Relaxed structures from a DFT study of interstitial H near the interface of pseudomorphic Si0.75Ge0.25 on Si(001)

They can include metastable forms and reference structures, such as a clean host or a free molecule. Learned potentials proposed many of the starting structures, and made any amorphous part.

A periodic cell (Ge30HSi210, charge -1), relaxed in r2SCAN:
241
Lattice="12.174 0 0 0 12.174 0 0 0 32.9198" pbc="T T T"
Si 7.91 0.598 0.693
Si 11.557 1.854 0.699
Si 3.032 3.032 0.718
Si 6.675 4.286 0.696
Ge 10.338 5.475 0.72
Si 1.823 6.684 0.716
Si 5.464 7.924 0.714
Ge 9.115 9.134 0.719
Ge 0.623 10.308 0.698
Si 4.263 11.564 0.722
Ge 0.01 0.026 2.092
Si 3.657 1.215 2.085
Ge 7.308 2.443 2.087
Si 10.966 3.634 2.111
Si 2.404 4.85 2.067
Si 6.103 6.107 2.061
Si 9.748 7.31 2.124
Si 1.228 8.48 2.113
Si 4.854 9.738 2.092
Si 8.471 10.979 2.092
Ge 4.247 5.496 3.442
Si 7.91 6.71 3.441
Si 1.863 0.609 3.47
Si 5.469 1.798 3.464
Si 9.162 3.031 3.48
Si 0.602 4.275 3.463
Si 11.579 7.895 3.479
Si 3.038 9.135 3.47
Si 6.67 10.353 3.464
Ge 10.306 11.568 3.5
Si 6.09 0.004 4.841
Si 3.614 7.32 4.844
Si 7.298 8.518 4.792
Si 10.975 9.71 4.83
Si 2.467 10.974 4.827
Si 9.723 1.245 4.893
Ge 1.213 2.435 4.869
Ge 4.871 3.627 4.878
Ge 8.534 4.879 4.854
Si 0.006 6.078 4.857
Si 7.892 0.641 6.222
Si 1.825 6.683 6.225
Ge 5.484 7.887 6.205
Ge 9.139 9.081 6.203
Ge 0.623 10.367 6.224
Si 4.264 11.616 6.202
Si 11.54 1.825 6.268
Si 3.034 3.05 6.284
Si 6.71 4.254 6.262
Si 10.385 5.466 6.251
Si 0.006 0.028 7.641
Si 3.663 1.226 7.618
Si 7.311 2.441 7.617
Si 10.967 3.651 7.633
Si 2.435 4.879 7.621
Si 6.088 6.057 7.621
Si 9.73 7.251 7.618
Si 1.215 8.499 7.582
Ge 4.888 9.787 7.599
Ge 8.545 10.978 7.612
Si 1.84 0.631 8.987
Si 5.485 1.857 8.976
Si 9.137 3.03 8.988
Si 0.621 4.267 8.997
Si 4.271 5.45 8.98
Si 7.913 6.651 8.971
Ge 11.563 7.916 9
Ge 3.013 9.145 8.997
Si 6.719 10.357 8.997
Si 10.383 11.576 9.021
Si 8.504 4.843 10.342
Ge 6.128 0.03 10.371
Si 9.74 1.214 10.362
Si 1.261 2.455 10.356
Si 4.881 3.654 10.371
Si 0.036 6.076 10.38
Ge 3.669 7.27 10.404
Ge 7.325 8.506 10.37
Si 10.961 9.762 10.406
Si 2.387 10.988 10.37
Ge 11.598 1.8 11.739
Si 3.06 3.067 11.744
Si 6.71 4.254 11.736
Ge 10.332 5.509 11.729
Si 7.962 0.629 11.783
Si 1.82 6.675 11.786
Si 5.512 7.875 11.785
Si 9.147 9.161 11.773
Si 0.616 10.345 11.761
Ge 4.233 11.582 11.753
Si 3.631 1.256 13.121
Si 7.335 2.456 13.12
Si 2.461 4.867 13.139
Si 6.126 6.058 13.132
Si 9.71 7.338 13.135
Si 1.254 8.528 13.111
Si 8.54 10.971 13.149
Ge 10.967 3.661 13.171
Ge 4.895 9.715 13.168
Si 0.021 12.138 13.154
Si 1.85 0.597 14.484
Ge 5.487 1.835 14.515
Si 9.104 3.075 14.533
Si 0.659 4.26 14.515
Si 4.3 5.47 14.488
Si 7.922 6.703 14.521
Ge 11.569 7.948 14.499
Si 3.035 9.111 14.533
Si 6.742 10.359 14.546
Si 10.364 11.556 14.514
Ge 9.727 1.221 15.904
Ge 1.238 2.419 15.912
Si 4.881 3.684 15.911
Si 8.52 4.889 15.905
Ge 0.022 6.075 15.92
Si 3.704 7.287 15.858
Si 7.328 8.523 15.898
Si 10.955 9.765 15.917
Si 2.466 10.973 15.861
Si 6.097 12.159 15.915
Si 1.926 6.661 17.233
Si 0.635 10.42 17.209
Si 7.89 0.598 17.298
Si 11.564 1.828 17.309
Si 3.083 3.056 17.292
Si 6.7 4.275 17.274
Si 10.333 5.464 17.294
Si 5.492 7.92 17.257
Si 9.141 9.137 17.277
Si 4.265 11.565 17.264
Si 1.567 8.636 18.377
Si 3.667 1.216 18.635
Si 7.296 2.44 18.641
Si 6.056 6.087 18.633
Si 9.656 7.278 18.637
Si 4.911 9.753 18.626
Si 8.532 10.954 18.649
Si 0.011 0 18.655
Si 10.938 3.647 18.66
Si 2.437 4.863 18.659
H 0.305 8.215 19.312
Si 1.837 0.618 20.003
Si 5.478 1.827 20.011
Si 9.113 3.035 20.018
Si 0.595 4.262 20.005
Si 4.248 5.476 20.013
Si 7.863 6.683 20.017
Si 3.124 9.163 20.015
Si 6.717 10.352 20.014
Si 10.35 11.566 20.006
Si 11.227 7.811 20.264
Si 9.727 1.21 21.376
Si 1.208 2.435 21.37
Si 4.859 3.65 21.374
Si 8.502 4.86 21.375
Si 12.145 6.028 21.435
Si 3.638 7.301 21.371
Si 7.288 8.52 21.379
Si 10.893 9.778 21.439
Si 2.426 10.964 21.37
Si 6.083 12.172 21.372
Si 7.901 0.603 22.741
Si 11.554 1.823 22.732
Si 3.03 3.047 22.733
Si 6.681 4.254 22.739
Si 1.815 6.704 22.737
Si 5.459 7.914 22.738
Si 0.603 10.346 22.737
Si 4.251 11.568 22.732
Si 10.31 5.447 22.767
Si 9.081 9.136 22.776
Si 3.636 1.218 24.093
Si 7.291 2.427 24.101
Si 10.931 3.628 24.122
Si 2.419 4.87 24.093
Si 6.072 6.085 24.096
Si 9.72 7.298 24.108
Si 1.199 8.521 24.101
Si 4.851 9.741 24.096
Si 8.483 10.963 24.13
Si 12.157 12.172 24.096
Si 1.811 0.61 25.456
Si 5.462 1.823 25.458
Si 9.107 3.027 25.478
Si 0.594 4.259 25.46
Si 4.245 5.478 25.455
Si 7.896 6.691 25.466
Si 11.547 7.91 25.464
Si 3.028 9.132 25.456
Si 6.662 10.351 25.478
Si 10.331 11.564 25.465
Si 6.06 0.001 26.83
Si 9.721 1.207 26.833
Si 1.206 2.435 26.819
Si 4.855 3.65 26.815
Si 8.505 4.862 26.823
Si 12.159 6.084 26.821
Si 3.638 7.304 26.814
Si 7.289 8.519 26.822
Si 10.941 9.737 26.82
Si 2.419 10.959 26.818
Si 7.892 0.6 28.185
Si 11.555 1.827 28.181
Si 3.033 3.044 28.179
Si 6.678 4.254 28.18
Si 10.332 5.472 28.178
Si 1.815 6.697 28.177
Si 5.463 7.908 28.176
Si 9.116 9.13 28.18
Si 0.597 10.348 28.177
Si 4.238 11.568 28.188
Si 12.167 0.001 29.538
Si 3.637 1.222 29.547
Si 7.287 2.428 29.544
Si 10.946 3.652 29.547
Si 2.426 4.872 29.536
Si 6.067 6.081 29.538
Si 9.723 7.299 29.535
Si 1.21 8.524 29.537
Si 4.859 9.734 29.534
Si 8.508 10.954 29.547
Si 1.815 0.61 30.905
Si 5.464 1.826 30.912
Si 9.115 3.038 30.901
Si 0.606 4.264 30.899
Si 4.246 5.478 30.907
Si 7.893 6.695 30.892
Si 11.553 7.907 30.886
Si 3.042 9.124 30.898
Si 6.679 10.346 30.899
Si 10.341 11.572 30.895
Si 8.489 4.865 32.245
Si 10.947 9.734 32.228
Si 2.465 10.96 32.249
Si 9.735 1.217 32.266
Si 1.211 2.438 32.264
Si 4.849 3.653 32.272
Si 0.012 6.097 32.252
Si 3.642 7.303 32.274
Si 7.267 8.512 32.25
Si 6.079 12.169 32.266

A periodic cell (Ge30HSi210, charge -1), relaxed in r2SCAN:
241
Lattice="12.174 0 0 0 12.174 0 0 0 32.9198" pbc="T T T"
Si 7.915 0.593 0.689
Si 11.564 1.849 0.693
Si 3.039 3.027 0.711
Si 6.682 4.282 0.69
Ge 10.346 5.47 0.715
Si 1.831 6.679 0.707
Si 5.471 7.921 0.706
Ge 9.123 9.13 0.714
Ge 0.629 10.304 0.689
Si 4.269 11.56 0.715
Ge 0.014 0.02 2.087
Si 3.659 1.211 2.081
Ge 7.311 2.439 2.083
Si 10.97 3.628 2.106
Si 2.408 4.846 2.061
Si 6.107 6.104 2.056
Si 9.752 7.304 2.119
Si 1.231 8.476 2.107
Si 4.858 9.734 2.087
Si 8.474 10.973 2.089
Ge 4.25 5.493 3.439
Si 7.912 6.707 3.438
Si 1.864 0.606 3.468
Si 5.47 1.794 3.462
Si 9.163 3.026 3.477
Si 0.604 4.271 3.461
Si 11.581 7.891 3.476
Si 3.04 9.131 3.466
Si 6.671 10.349 3.462
Ge 10.308 11.564 3.497
Si 6.089 -0.001 4.841
Si 3.613 7.315 4.841
Si 7.296 8.513 4.793
Si 10.974 9.706 4.83
Si 2.466 10.97 4.826
Si 9.721 1.24 4.894
Ge 1.21 2.431 4.87
Ge 4.87 3.623 4.877
Ge 8.533 4.875 4.854
Si 0.005 6.074 4.857
Si 7.888 0.637 6.224
Si 1.823 6.68 6.226
Ge 5.48 7.881 6.206
Ge 9.136 9.078 6.204
Ge 0.62 10.364 6.224
Si 4.261 11.611 6.202
Si 11.535 1.823 6.271
Si 3.031 3.046 6.284
Si 6.707 4.25 6.263
Si 10.382 5.463 6.252
Si 0 0.025 7.643
Si 3.656 1.222 7.62
Si 7.304 2.437 7.621
Si 10.958 3.648 7.639
Si 2.429 4.875 7.624
Si 6.081 6.05 7.626
Si 9.723 7.247 7.62
Si 1.209 8.496 7.585
Ge 4.882 9.782 7.601
Ge 8.539 10.973 7.615
Si 1.833 0.627 8.991
Si 5.476 1.851 8.981
Si 9.126 3.029 8.997
Si 0.613 4.264 9.001
Si 4.261 5.444 8.989
Si 7.905 6.648 8.975
Ge 11.555 7.913 9.003
Ge 3.006 9.141 9.001
Si 6.71 10.353 9.001
Si 10.376 11.573 9.024
Ge 6.115 0.024 10.377
Si 9.732 1.211 10.369
Si 1.251 2.451 10.36
Si 4.866 3.643 10.382
Si 8.487 4.843 10.355
Si 0.026 6.074 10.385
Ge 3.658 7.267 10.409
Ge 7.315 8.503 10.377
Si 10.953 9.76 10.411
Si 2.378 10.984 10.375
Ge 11.589 1.796 11.747
Ge 10.321 5.506 11.735
Si 7.949 0.626 11.785
Si 3.043 3.055 11.758
Si 6.688 4.256 11.752
Si 1.808 6.673 11.793
Si 5.498 7.875 11.793
Si 9.137 9.158 11.779
Si 0.607 10.341 11.771
Ge 4.22 11.577 11.763
Si 3.609 1.242 13.146
Si 7.319 2.451 13.124
Si 2.446 4.864 13.15
Si 9.7 7.335 13.14
Si 1.238 8.523 13.128
Ge 10.955 3.658 13.177
Si 6.095 6.063 13.155
Ge 4.878 9.711 13.182
Si 8.528 10.97 13.152
Si 0.009 12.134 13.165
Si 1.827 0.575 14.519
Ge 5.472 1.833 14.522
Si 9.09 3.068 14.534
Si 0.645 4.258 14.525
Si 4.263 5.482 14.524
Si 7.907 6.7 14.523
Ge 11.553 7.944 14.514
Si 6.729 10.358 14.548
Si 10.351 11.554 14.518
Si 3.019 9.106 14.554
Ge 9.719 1.22 15.911
Ge 1.228 2.418 15.92
Si 4.871 3.686 15.916
Si 8.51 4.883 15.902
Ge 0.018 6.071 15.932
Si 3.657 7.295 15.909
Si 7.316 8.521 15.897
Si 10.944 9.771 15.925
Si 2.431 10.944 15.903
Si 6.078 12.155 15.916
Si 7.872 0.596 17.295
Si 11.556 1.826 17.318
Si 3.077 3.063 17.295
Si 6.696 4.275 17.277
Si 10.318 5.462 17.288
Si 1.859 6.71 17.311
Si 5.489 7.919 17.259
Si 9.127 9.125 17.277
Si 0.606 10.356 17.275
Si 4.254 11.552 17.271
Si 3.666 1.221 18.63
Si 7.299 2.441 18.643
Si 6.083 6.097 18.641
Si 9.744 7.299 18.639
Si 4.863 9.726 18.634
Si 8.507 10.951 18.64
Si 10.948 3.656 18.66
Si 2.439 4.874 18.665
Si 1.217 8.539 18.652
Si 0.001 12.17 18.659
Si 1.839 0.638 19.997
Si 5.481 1.825 20.009
Si 9.123 3.044 20.015
Si 0.601 4.273 20.02
Si 4.266 5.487 20.019
Si 7.91 6.703 20
Si 11.563 7.924 20.009
Si 3.037 9.143 20.015
Si 6.687 10.34 20.001
Si 10.324 11.576 20
Si 10.888 9.741 21.339
Si 2.49 11.005 21.339
Si 9.749 1.225 21.374
Si 1.211 2.442 21.372
Si 4.868 3.65 21.371
Si 8.515 4.877 21.367
Si 12.169 6.102 21.374
Si 3.637 7.312 21.374
Si 7.287 8.517 21.37
Si 6.104 12.173 21.367
H 1.136 8.786 21.551
Si 0.695 10.093 22.533
Si 7.927 0.603 22.729
Si 11.584 1.783 22.745
Si 3.044 3.033 22.731
Si 6.695 4.257 22.73
Si 10.349 5.469 22.726
Si 1.819 6.7 22.737
Si 5.467 7.904 22.727
Si 9.104 9.133 22.731
Si 4.282 11.581 22.731
Si 0.04 12.05 23.998
Si 3.648 1.212 24.097
Si 7.307 2.428 24.088
Si 10.964 3.632 24.076
Si 2.434 4.86 24.08
Si 6.085 6.082 24.091
Si 9.743 7.302 24.085
Si 1.228 8.484 24.148
Si 4.866 9.736 24.087
Si 8.527 10.957 24.102
Si 1.794 0.587 25.416
Si 5.477 1.823 25.449
Si 9.139 3.03 25.445
Si 0.611 4.248 25.444
Si 4.258 5.468 25.447
Si 7.918 6.689 25.446
Si 6.693 10.345 25.448
Si 10.386 11.565 25.419
Si 11.559 7.903 25.473
Si 3.05 9.13 25.471
Si 9.747 1.196 26.798
Si 1.22 2.415 26.794
Si 4.872 3.648 26.81
Si 8.524 4.856 26.805
Si 12.169 6.068 26.813
Si 3.661 7.296 26.811
Si 7.308 8.516 26.806
Si 10.952 9.744 26.807
Si 2.434 10.967 26.805
Si 6.084 12.17 26.811
Si 7.915 0.602 28.163
Si 11.569 1.819 28.163
Si 3.041 3.037 28.162
Si 6.697 4.251 28.17
Si 10.345 5.46 28.173
Si 1.828 6.69 28.164
Si 5.486 7.901 28.168
Si 9.131 9.13 28.169
Si 0.612 10.343 28.162
Si 4.256 11.566 28.171
Si 3.653 1.219 29.534
Si 7.302 2.423 29.531
Si 10.957 3.639 29.537
Si 2.438 4.865 29.525
Si 6.086 6.077 29.531
Si 9.735 7.295 29.522
Si 1.222 8.518 29.524
Si 4.873 9.731 29.52
Si 8.519 10.955 29.532
Si 0.005 12.168 29.525
Si 1.827 0.604 30.892
Si 5.476 1.823 30.901
Si 9.126 3.03 30.893
Si 0.617 4.257 30.889
Si 4.258 5.474 30.896
Si 7.908 6.69 30.886
Si 11.565 7.902 30.875
Si 3.054 9.119 30.886
Si 6.69 10.345 30.888
Si 10.352 11.567 30.884
Si 8.499 4.859 32.239
Si 0.02 6.091 32.243
Si 7.277 8.511 32.242
Si 10.954 9.729 32.219
Si 2.473 10.955 32.239
Si 9.743 1.21 32.261
Si 1.22 2.432 32.255
Si 4.859 3.649 32.264
Si 3.652 7.299 32.264
Si 6.086 12.166 32.259

A periodic cell (Ge30HSi210, charge -1), relaxed in r2SCAN:
241
Lattice="12.174 0 0 0 12.174 0 0 0 32.9198" pbc="T T T"
Si 7.914 0.601 0.69
Si 11.562 1.856 0.696
Si 3.037 3.034 0.714
Si 6.679 4.289 0.692
Ge 10.343 5.478 0.717
Si 1.828 6.687 0.711
Si 5.468 7.927 0.709
Ge 9.12 9.137 0.716
Ge 0.627 10.311 0.693
Si 4.268 11.567 0.717
Ge 0.012 0.028 2.09
Si 3.658 1.217 2.083
Ge 7.309 2.445 2.086
Si 10.967 3.635 2.108
Si 2.406 4.853 2.065
Si 6.104 6.11 2.059
Si 9.75 7.311 2.122
Si 1.229 8.482 2.111
Si 4.856 9.74 2.09
Si 8.473 10.98 2.091
Ge 4.248 5.498 3.442
Si 7.91 6.711 3.44
Si 1.863 0.611 3.47
Si 5.469 1.799 3.465
Si 9.162 3.031 3.479
Si 0.603 4.276 3.463
Si 11.58 7.896 3.479
Si 3.039 9.136 3.469
Si 6.671 10.354 3.464
Ge 10.307 11.569 3.5
Si 6.088 0.004 4.843
Si 3.612 7.32 4.845
Si 7.295 8.517 4.795
Si 10.973 9.711 4.833
Si 2.465 10.974 4.828
Si 9.72 1.245 4.896
Ge 1.21 2.435 4.872
Ge 4.869 3.627 4.88
Ge 8.532 4.88 4.856
Si 0.004 6.079 4.86
Si 7.888 0.64 6.226
Si 1.823 6.683 6.229
Ge 5.48 7.885 6.209
Ge 9.135 9.08 6.206
Ge 0.62 10.366 6.227
Si 4.261 11.614 6.204
Si 11.535 1.825 6.272
Si 3.03 3.049 6.287
Si 6.707 4.253 6.266
Si 10.382 5.465 6.255
Si -0.001 0.027 7.645
Si 3.656 1.224 7.623
Si 7.305 2.44 7.623
Si 10.96 3.65 7.641
Si 2.429 4.877 7.628
Si 6.081 6.053 7.628
Si 9.723 7.249 7.622
Si 1.209 8.498 7.588
Ge 4.88 9.785 7.604
Ge 8.537 10.975 7.616
Si 1.834 0.628 8.992
Si 5.478 1.854 8.982
Si 9.129 3.029 8.999
Si 0.614 4.264 9.006
Si 4.262 5.444 8.993
Si 7.905 6.649 8.978
Ge 11.555 7.913 9.007
Ge 3.006 9.142 9.005
Si 6.709 10.355 9.004
Si 10.376 11.572 9.024
Ge 6.118 0.027 10.379
Si 9.733 1.208 10.369
Si 1.252 2.449 10.364
Si 4.867 3.643 10.385
Si 8.492 4.843 10.355
Si 0.026 6.074 10.389
Ge 3.659 7.267 10.413
Ge 7.313 8.504 10.379
Si 10.953 9.76 10.413
Si 2.378 10.985 10.377
Ge 11.59 1.786 11.748
Si 6.694 4.254 11.75
Ge 10.322 5.506 11.742
Si 7.954 0.624 11.79
Si 3.046 3.05 11.763
Si 1.808 6.671 11.797
Si 5.498 7.874 11.797
Si 9.135 9.159 11.779
Si 0.607 10.339 11.773
Ge 4.222 11.581 11.762
Si 7.326 2.452 13.126
Si 9.699 7.339 13.143
Si 1.238 8.522 13.13
Si 3.607 1.236 13.155
Ge 10.956 3.648 13.174
Si 2.447 4.859 13.152
Si 6.102 6.057 13.153
Ge 4.876 9.716 13.181
Si 8.534 10.969 13.159
Si 0.011 12.128 13.172
Si 1.83 0.555 14.532
Ge 5.479 1.831 14.521
Si 9.096 3.067 14.541
Si 0.643 4.243 14.52
Si 4.273 5.471 14.518
Si 7.907 6.702 14.528
Ge 11.548 7.956 14.514
Si 6.728 10.359 14.546
Si 10.359 11.539 14.531
Si 3.018 9.117 14.552
Ge 9.725 1.214 15.911
Ge 1.232 2.406 15.92
Si 4.87 3.675 15.919
Si 8.517 4.888 15.909
Ge 0.013 6.068 15.903
Si 3.666 7.294 15.879
Si 7.31 8.526 15.902
Si 2.398 10.922 15.931
Si 6.082 12.154 15.918
Si 10.983 9.777 15.955
Si 1.877 6.664 17.247
Si 7.88 0.595 17.3
Si 11.564 1.812 17.32
Si 3.078 3.043 17.303
Si 6.696 4.275 17.273
Si 10.329 5.471 17.294
Si 5.479 7.917 17.263
Si 9.132 9.137 17.264
Si 4.247 11.55 17.258
Si 0.646 10.236 17.363
Si 3.663 1.201 18.636
Si 7.295 2.442 18.64
Si 2.438 4.87 18.646
Si 6.077 6.091 18.641
Si 9.71 7.315 18.637
Si 4.886 9.753 18.631
Si 8.526 10.951 18.649
Si 0.016 12.134 18.63
Si 10.949 3.648 18.655
Si 1.306 8.275 18.839
H 1.736 6.972 19.835
Si 1.822 0.621 19.995
Si 5.475 1.828 20.006
Si 9.118 3.05 20.008
Si 0.602 4.28 20
Si 4.253 5.49 20.004
Si 7.897 6.701 20.003
Si 11.496 7.924 20.027
Si 3.098 9.182 20.032
Si 6.703 10.347 20.005
Si 10.355 11.577 19.999
Si 6.089 0.002 21.365
Si 9.735 1.223 21.362
Si 1.209 2.449 21.352
Si 4.866 3.662 21.361
Si 8.515 4.879 21.368
Si 12.169 6.107 21.355
Si 3.643 7.32 21.357
Si 7.297 8.523 21.375
Si 10.932 9.758 21.372
Si 2.445 10.99 21.37
Si 7.913 0.609 22.727
Si 11.563 1.833 22.722
Si 3.035 3.056 22.719
Si 6.691 4.265 22.726
Si 10.351 5.477 22.725
Si 1.819 6.71 22.716
Si 5.471 7.907 22.731
Si 9.121 9.137 22.737
Si 0.609 10.352 22.716
Si 4.264 11.581 22.736
Si 12.171 0.003 24.08
Si 3.651 1.235 24.089
Si 7.303 2.438 24.086
Si 10.947 3.654 24.089
Si 2.428 4.885 24.081
Si 6.091 6.091 24.093
Si 9.736 7.302 24.086
Si 1.215 8.527 24.086
Si 4.871 9.743 24.085
Si 8.514 10.961 24.098
Si 1.822 0.618 25.444
Si 5.476 1.836 25.45
Si 0.605 4.267 25.443
Si 4.257 5.483 25.444
Si 11.561 7.919 25.445
Si 3.041 9.14 25.443
Si 10.347 11.571 25.449
Si 9.127 3.042 25.451
Si 7.915 6.697 25.453
Si 6.687 10.354 25.454
Si 6.08 0.007 26.812
Si 9.736 1.22 26.815
Si 1.214 2.443 26.807
Si 4.868 3.66 26.809
Si 8.52 4.869 26.812
Si 12.17 6.092 26.807
Si 3.649 7.311 26.801
Si 7.303 8.525 26.809
Si 10.953 9.743 26.809
Si 2.433 10.966 26.805
Si 7.906 0.612 28.172
Si 11.565 1.833 28.173
Si 3.043 3.049 28.169
Si 6.691 4.263 28.173
Si 10.346 5.477 28.17
Si 1.825 6.703 28.165
Si 5.475 7.915 28.164
Si 9.127 9.136 28.171
Si 0.609 10.354 28.166
Si 4.254 11.573 28.173
Si 0.003 0.005 29.529
Si 3.649 1.226 29.535
Si 7.297 2.436 29.535
Si 10.956 3.657 29.54
Si 2.435 4.878 29.527
Si 6.077 6.089 29.529
Si 9.732 7.304 29.526
Si 1.219 8.528 29.528
Si 4.869 9.74 29.523
Si 8.518 10.962 29.534
Si 1.825 0.613 30.896
Si 5.472 1.83 30.903
Si 9.123 3.043 30.895
Si 0.615 4.268 30.893
Si 4.254 5.483 30.899
Si 7.902 6.7 30.885
Si 11.562 7.911 30.878
Si 3.051 9.129 30.89
Si 6.688 10.352 30.89
Si 10.35 11.576 30.887
Si 8.494 4.87 32.241
Si 0.018 6.101 32.247
Si 7.274 8.518 32.245
Si 10.952 9.738 32.223
Si 2.471 10.963 32.243
Si 6.084 0 32.261
Si 9.741 1.221 32.262
Si 1.218 2.441 32.258
Si 4.855 3.657 32.266
Si 3.648 7.307 32.268
